Relaxed crystal structures

CaIr2O5 (P4/mmm), relaxed in r2SCAN:
{"group": "P4/mmm", "cell": {"a": 3.767, "c": 6.836}, "sites": [["Ca", "1a", 0, 0, 0], ["Ir", "2h", 0.5, 0.5, 0.3197], ["O", "1c", 0.5, 0.5, 0], ["O", "4i", 0, 0.5, 0.2912]]}

CaIr2O5 (P42/mnm), relaxed in r2SCAN:
{"group": "P4_2/mnm", "cell": {"a": 10.977, "c": 3.144}, "sites": [["Ca", "4f", 0.1514, 0.1514, 0], ["Ir", "8i", 0.9314, 0.3034, 0], ["O", "8i", 0.2948, 0.492, 0], ["O", "8i", 0.0959, 0.3801, 0], ["O", "4g", 0.7636, 0.2364, 0]]}

CaIr2O5 (Cmcm), relaxed in r2SCAN:
{"group": "Cmcm", "cell": {"a": 3.157, "b": 9.916, "c": 12.148}, "sites": [["Ca", "4c", 0, 0.5391, 0.25], ["Ir", "8f", 0, 0.2954, 0.1026], ["O", "4c", 0, 0.21, 0.25], ["O", "8f", 0, 0.3276, 0.9368], ["O", "8f", 0, 0.9102, 0.1365]]}

CaIr2O5 (Pm), relaxed in r2SCAN:
{"group": "Pm", "cell": {"a": 9.921, "b": 3.16, "c": 23.372, "beta": 99.95}, "sites": [["Ca", "1b", 0.277, 0.5, 0.083], ["Ca", "1a", 0.7905, 0, 0.0784], ["Ca", "1b", 0.8433, 0.5, 0.2354], ["Ca", "1a", 0.341, 0, 0.2358], ["Ca", "1b", 0.4071, 0.5, 0.3921], ["Ca", "1a", 0.9103, 0, 0.3928], ["Ca", "1b", 0.9626, 0.5, 0.551], ["Ca", "1a", 0.4891, 0, 0.5556], ["Ir", "1a", -0.0102, 0, -0.0055], ["Ir", "1b", 0.2623, 0.5, 0.9427], ["Ir", "1a", 0.5564, 0, 0.893], ["Ir", "1b", 0.8469, 0.5, 0.8587], ["Ir", "1a", 0.1255, 0, 0.8101], ["Ir", "1b", 0.4084, 0.5, 0.7627], ["Ir", "1a", 0.6974, 0, 0.7226], ["Ir", "1b", 0.982, 0.5, 0.6796], ["Ir", "1a", 0.2609, 0, 0.6297], ["Ir", "1b", 0.5096, 0.5, 0.0013], ["Ir", "1a", 0.0618, 0, 0.156], ["Ir", "1b", 0.564, 0.5, 0.1571], ["Ir", "1a", 0.1258, 0, 0.3144], ["Ir", "1b", 0.6257, 0.5, 0.313], ["Ir", "1a", 0.1918, 0, 0.4734], ["Ir", "1b", 0.6886, 0.5, 0.4712], ["O", "1b", 0.0987, 0.5, 0.9773], ["O", "1b", 0.8811, 0.5, 0.0139], ["O", "1a", 0.3516, 0, 0.0061], ["O", "1a", 0.2026, 0, 0.8942], ["O", "1b", 0.6696, 0.5, 0.8815], ["O", "1b", 0.4414, 0.5, 0.9115], ["O", "1a", 0.8988, 0, 0.9109], ["O", "1a", 0.7907, 0, 0.8071], ["O", "1b", 0.2351, 0.5, 0.7927], ["O", "1b", 0.0182, 0.5, 0.8289], ["O", "1a", 0.4673, 0, 0.8121], ["O", "1a", 0.3539, 0, 0.7116], ["O", "1b", 0.8115, 0.5, 0.7109], ["O", "1b", 0.5908, 0.5, 0.7411], ["O", "1a", 0.0389, 0, 0.7293], ["O", "1a", 0.9281, 0, 0.6271], ["O", "1b", 0.368, 0.5, 0.6102], ["O", "1b", 0.153, 0.5, 0.6483], ["O", "1a", 0.6191, 0, 0.9831], ["O", "1a", 0.6141, 0, 0.6486], ["O", "1a", 0.1051, 0, 0.0748], ["O", "1b", 0.6165, 0.5, 0.0802], ["O", "1a", 0.0175, 0, 0.2352], ["O", "1b", 0.5121, 0.5, 0.2343], ["O", "1a", 0.2359, 0, 0.3941], ["O", "1b", 0.7362, 0.5, 0.3923], ["O", "1a", 0.1428, 0, 0.5515], ["O", "1b", 0.6513, 0.5, 0.5464], ["O", "1b", 0.194, 0.5, 0.1721], ["O", "1b", 0.9307, 0.5, 0.1405], ["O", "1a", 0.6959, 0, 0.1735], ["O", "1a", 0.4306, 0, 0.1379], ["O", "1b", 0.2448, 0.5, 0.2987], ["O", "1b", 0.007, 0.5, 0.3301], ["O", "1a", 0.7438, 0, 0.2977], ["O", "1a", 0.5077, 0, 0.3292], ["O", "1b", 0.3223, 0.5, 0.489], ["O", "1b", 0.0592, 0.5, 0.457], ["O", "1a", 0.8207, 0, 0.4879], ["O", "1a", 0.5594, 0, 0.453]]}

CaIr2O5 (Pnma), relaxed in r2SCAN:
{"group": "Pbnm", "cell": {"a": 4.993, "b": 5.573, "c": 12.674}, "sites": [["Ca", "4c", 0.0271, 0.2469, 0.25], ["Ir", "8d", 0.0105, 0.8239, 0.0928], ["O", "4c", 0.8903, 0.8552, 0.25], ["O", "8d", 0.315, 0.0218, 0.136], ["O", "8d", 0.8346, 0.1432, 0.0533]]}

CaIr2O5 (Pm), relaxed in r2SCAN:
{"group": "Pm", "cell": {"a": 10.043, "b": 3.154, "c": 23.296, "beta": 101.41}, "sites": [["Ca", "1b", 0.283, 0.5, 0.084], ["Ca", "1a", 0.8006, 0, 0.0806], ["Ca", "1b", 0.8616, 0.5, 0.2397], ["Ca", "1a", 0.3531, 0, 0.2368], ["Ca", "1b", 0.9679, 0.5, 0.5466], ["Ca", "1b", 0.2343, 0.5, 0.4907], ["Ca", "1a", 0.9263, 0, 0.4023], ["Ca", "1b", 0.4216, 0.5, 0.3881], ["Ir", "1a", 0.9938, 0, 0.9957], ["Ir", "1b", 0.2648, 0.5, 0.9441], ["Ir", "1a", 0.5579, 0, 0.896], ["Ir", "1b", 0.8407, 0.5, 0.858], ["Ir", "1a", 0.1169, 0, 0.8115], ["Ir", "1b", 0.4, 0.5, 0.7667], ["Ir", "1a", 0.6806, 0, 0.7219], ["Ir", "1b", 0.961, 0.5, 0.6798], ["Ir", "1a", 0.2407, 0, 0.6359], ["Ir", "1b", 0.514, 0.5, 0.5885], ["Ir", "1b", 0.5153, 0.5, 0.004], ["Ir", "1a", 0.0734, 0, 0.1593], ["Ir", "1b", 0.577, 0.5, 0.1589], ["Ir", "1a", 0.1478, 0, 0.3216], ["Ir", "1b", 0.6387, 0.5, 0.3149], ["Ir", "1b", 0.6873, 0.5, 0.4726], ["O", "1b", 0.1053, 0.5, 0.9803], ["O", "1b", 0.8867, 0.5, 0.0152], ["O", "1a", 0.3566, 0, 0.0074], ["O", "1a", 0.2012, 0, 0.8954], ["O", "1b", 0.6695, 0.5, 0.8841], ["O", "1b", 0.4426, 0.5, 0.9135], ["O", "1a", 0.8993, 0, 0.9111], ["O", "1a", 0.7788, 0, 0.8056], ["O", "1b", 0.2278, 0.5, 0.7961], ["O", "1b", 0.0099, 0.5, 0.8291], ["O", "1a", 0.4659, 0, 0.8151], ["O", "1a", 0.3359, 0, 0.718], ["O", "1b", 0.7884, 0.5, 0.7057], ["O", "1b", 0.5725, 0.5, 0.7383], ["O", "1a", 0.0205, 0, 0.7306], ["O", "1a", 0.9104, 0, 0.6271], ["O", "1b", 0.3505, 0.5, 0.6233], ["O", "1b", 0.1328, 0.5, 0.6518], ["O", "1a", 0.5842, 0, 0.6389], ["O", "1a", 0.4294, 0, 0.5412], ["O", "1a", 0.6237, 0, 0.9864], ["O", "1a", 0.1116, 0, 0.0772], ["O", "1b", 0.6281, 0.5, 0.0828], ["O", "1a", 0.0347, 0, 0.2399], ["O", "1b", 0.5261, 0.5, 0.2355], ["O", "1b", 0.2056, 0.5, 0.1746], ["O", "1b", 0.9426, 0.5, 0.1438], ["O", "1a", 0.7087, 0, 0.1766], ["O", "1a", 0.4429, 0, 0.1389], ["O", "1b", 0.2606, 0.5, 0.3019], ["O", "1b", 0.0336, 0.5, 0.3357], ["O", "1a", 0.7566, 0, 0.3006], ["O", "1a", 0.5185, 0, 0.3278], ["O", "1b", 0.6636, 0.5, 0.5512], ["O", "1a", 0.149, 0, 0.555], ["O", "1a", 0.5643, 0, 0.4503], ["O", "1a", 0.8124, 0, 0.4919], ["O", "1b", 0.7365, 0.5, 0.3951], ["O", "1a", 0.2587, 0, 0.4033], ["O", "1b", 0.0241, 0.5, 0.4591]]}

CaIr2O5 (C2/m), relaxed in r2SCAN:
{"group": "C2/m", "cell": {"a": 17.723, "b": 3.168, "c": 7.226, "beta": 114.99}, "sites": [["Ca", "4i", 0.6506, 0, 0.4397], ["Ir", "2a", 0, 0, 0], ["Ir", "2c", 0, 0, 0.5], ["Ir", "4i", 0.6951, 0, 0.0849], ["O", "4i", 0.0491, 0, 0.3026], ["O", "4i", 0.5746, 0, 0.0309], ["O", "4i", 0.5721, 0, 0.6214], ["O", "4i", 0.214, 0, 0.2884], ["O", "4i", 0.8093, 0, 0.0945]]}

CaIr2O5 (P2/m), relaxed in r2SCAN:
{"group": "P2/m", "cell": {"a": 45.524, "b": 3.191, "c": 6.303, "beta": 91.66}, "sites": [["Ca", "2n", 0.3726, 0.5, 0.592], ["Ca", "2m", 0.3813, 0, 0.1079], ["Ca", "2n", 0.4397, 0.5, 0.3134], ["Ca", "2m", 0.4382, 0, 0.8034], ["Ca", "1e", 0.5, 0.5, 0], ["Ca", "1g", 0.5, 0, 0.5], ["Ir", "2m", 0.0348, 0, 0.7573], ["Ir", "2n", 0.0348, 0.5, 0.2573], ["Ir", "2m", 0.1044, 0, 0.2717], ["Ir", "2n", 0.1043, 0.5, 0.7717], ["Ir", "2m", 0.1738, 0, 0.786], ["Ir", "2n", 0.174, 0.5, 0.2861], ["Ir", "2m", 0.2435, 0, 0.3], ["Ir", "2n", 0.2433, 0.5, 0.8003], ["Ir", "2m", 0.3131, 0, 0.815], ["Ir", "2n", 0.3131, 0.5, 0.314], ["O", "2n", 0.0348, 0.5, 0.567], ["O", "2n", 0.0348, 0.5, 0.9475], ["O", "2m", 0.0083, 0, 0.2517], ["O", "2m", 0.0613, 0, 0.2629], ["O", "2n", 0.1043, 0.5, 0.0814], ["O", "2n", 0.1044, 0.5, 0.462], ["O", "2m", 0.0778, 0, 0.7661], ["O", "2m", 0.1308, 0, 0.7774], ["O", "2n", 0.1738, 0.5, 0.5958], ["O", "2n", 0.1739, 0.5, -0.0236], ["O", "2m", 0.1474, 0, 0.2804], ["O", "2m", 0.2005, 0, 0.2922], ["O", "2n", 0.2433, 0.5, 0.11], ["O", "2n", 0.2436, 0.5, 0.4904], ["O", "2m", 0.2168, 0, 0.7941], ["O", "2m", 0.2696, 0, 0.808], ["O", "2n", 0.313, 0.5, 0.6241], ["O", "2n", 0.3137, 0.5, 0.0051], ["O", "2m", 0.2866, 0, 0.3056], ["O", "2m", 0.3416, 0, 0.3311], ["O", "2m", 0.356, 0, 0.8093], ["O", "2m", 0.4071, 0, 0.4613], ["O", "2n", 0.4108, 0.5, 0.9856], ["O", "2m", 0.4703, 0, 0.1618], ["O", "2n", 0.4689, 0.5, 0.6538]]}

CaIr2O5 (Pnnm), relaxed in r2SCAN:
{"group": "Pnnm", "cell": {"a": 6.383, "b": 17.96, "c": 3.192}, "sites": [["Ca", "4g", 0.9781, 0.2698, 0], ["Ir", "4g", 0.2462, 0.0874, 0], ["Ir", "4g", 0.2501, 0.4108, 0], ["O", "4g", 0.5573, 0.411, 0], ["O", "4g", 0.939, 0.4113, 0], ["O", "4g", 0.7539, 0.022, 0], ["O", "4g", 0.7389, 0.1612, 0], ["O", "4g", 0.2555, 0.1964, 0]]}

CaIr2O5 (Pbam), relaxed in r2SCAN:
{"group": "Pbam", "cell": {"a": 6.373, "b": 17.987, "c": 3.147}, "sites": [["Ca", "4h", 0.5264, 0.238, 0.5], ["Ir", "4g", 0.2487, 0.0917, 0], ["Ir", "4h", 0.7504, 0.0858, 0.5], ["O", "4h", 0.0572, 0.0929, 0.5], ["O", "4h", 0.4415, 0.0906, 0.5], ["O", "4g", 0.7549, 0.0181, 0], ["O", "4g", 0.7412, 0.157, 0], ["O", "4g", 0.2576, 0.2019, 0]]}

CaIr2O5 (P2/m), relaxed in r2SCAN:
{"group": "P2/m", "cell": {"a": 6.369, "b": 3.189, "c": 17.996, "beta": 89.95}, "sites": [["Ca", "2n", 0.231, 0.5, 0.1418], ["Ca", "2m", 0.7282, 0, 0.1817], ["Ir", "1a", 0, 0, 0], ["Ir", "1e", 0.5, 0.5, 0], ["Ir", "2n", 0.4961, 0.5, 0.3242], ["Ir", "2m", 0.0002, 0, 0.324], ["Ir", "1f", 0, 0.5, 0.5], ["Ir", "1g", 0.5, 0, 0.5], ["O", "2n", 0.1914, 0.5, -0.0002], ["O", "2m", 0.0067, 0, 0.1095], ["O", "2m", 0.4874, 0, 0.0725], ["O", "2n", 0.506, 0.5, 0.2154], ["O", "2n", 0.9904, 0.5, 0.2521], ["O", "2m", 0.3067, 0, 0.3234], ["O", "2m", 0.6893, 0, 0.3233], ["O", "2n", 0.0021, 0.5, 0.3915], ["O", "2n", 0.4973, 0.5, 0.4338], ["O", "2m", 0.1908, 0, 0.5008]]}

CaIr2O5 (Cmc21), relaxed in r2SCAN:
{"group": "Cmc2_1", "cell": {"a": 3.192, "b": 17.966, "c": 6.381}, "sites": [["Ca", "4a", 0, 0.7302, 0.478], ["Ir", "4a", 0, 0.0874, 0.2476], ["Ir", "4a", 0, 0.5892, 0.7511], ["O", "4a", 0, 0.5883, 0.0583], ["O", "4a", 0, 0.5893, 0.4401], ["O", "4a", 0, 0.022, 0.7509], ["O", "4a", 0, 0.1612, 0.7406], ["O", "4a", 0, 0.1963, 0.255]]}

CaIr2O5 (P21/m), relaxed in r2SCAN:
{"group": "P2_1/m", "cell": {"a": 6.306, "b": 6.431, "c": 18.078, "beta": 91.05}, "sites": [["Ca", "2e", 0.4796, 0.25, 0.2239], ["Ca", "2e", 0.488, 0.75, 0.234], ["Ca", "4f", 0.9911, 0.0029, 0.271], ["Ir", "4f", 0.2491, -0.0014, 0.0854], ["Ir", "2e", 0.7545, 0.25, 0.0906], ["Ir", "2e", 0.7528, 0.75, 0.0902], ["Ir", "2e", 0.2471, 0.25, 0.4139], ["Ir", "2e", 0.7433, 0.25, 0.4119], ["Ir", "2e", -0.0041, 0.75, 0.4128], ["Ir", "2e", 0.4951, 0.75, 0.4092], ["O", "2e", 0.0624, 0.25, 0.0885], ["O", "2e", 0.0605, 0.75, 0.0861], ["O", "2e", 0.4413, 0.25, 0.0878], ["O", "2e", 0.4413, 0.75, 0.0862], ["O", "4f", 0.7538, 0.0003, 0.0241], ["O", "4f", 0.7455, -0.0039, 0.1631], ["O", "4f", 0.2615, 0.9875, 0.1929], ["O", "4f", -0.0049, 0.0581, 0.4127], ["O", "4f", 0.4951, 0.058, 0.4106], ["O", "2e", 0.2251, 0.25, 0.3087], ["O", "2e", 0.7524, 0.25, 0.3038], ["O", "2e", 0.2348, 0.75, 0.3385], ["O", "2e", 0.75, 0.75, 0.3353], ["O", "2e", 0.2527, 0.75, 0.4789], ["O", "2e", 0.745, 0.75, 0.4774]]}
